Relaxed structures: R-3m PtTe(0001) on Fd-3m Ge(111)

1 cell of PtTe(0001) on 1 of Ge(111), with [2-1-10] along [10-1]; the film is strained by +1.0% and +1.0% in the plane and −1.1% along its normal. The learned potential PET-MAD placed the film on the substrate, for up to three pairs of terminations. DFT then relaxed up to 6 Å on each side of the interface, with the rest of the substrate held and the rest of the film rigid, and the same atoms of each slab alone.

The interface (14 Ge, 1 H, 4 Pt and 4 Te atoms), relaxed in r2SCAN+rVV10:
23
Lattice="4.0008 0 0 -2.0004 3.4648 0 0 0 50.4" pbc="T T F"
H 2.011 1.156 7.626
Ge 2.009 1.157 9.168
Ge 0.008 2.312 9.947
Ge 0.007 2.311 12.392
Ge 0.007 0.001 13.214
Ge 0 0 15.663
Ge 2 1.155 16.48
Ge 2 1.155 18.93
Ge 0 2.31 19.746
Ge 0 2.31 22.196
Ge 0 0 23.013
Ge 1.993 3.464 25.469
Ge 1.989 1.155 26.288
Ge 1.98 1.156 28.746
Ge -0.024 2.312 29.559
Te -0.039 2.302 32.247
Pt 1.963 1.145 33.404
Pt 1.971 3.449 34.884
Te -0.026 2.292 36.112
Te 1.964 1.143 38.869
Pt 1.965 3.452 40.096
Pt -0.035 2.295 41.569
Te 1.966 1.14 42.77

The strained slab of R-3m PtTe(0001) alone (4 Pt and 4 Te atoms), relaxed in r2SCAN+rVV10:
8
Lattice="4.0008 0 0 -2.0004 3.4648 0 0 0 24" pbc="T T F"
Te -0.029 2.288 6.75
Pt 1.973 1.132 7.965
Pt 1.97 3.443 9.418
Te -0.023 2.284 10.65
Te 1.957 1.144 13.355
Pt 1.958 3.453 14.582
Pt -0.042 2.296 16.055
Te 1.958 1.141 17.257
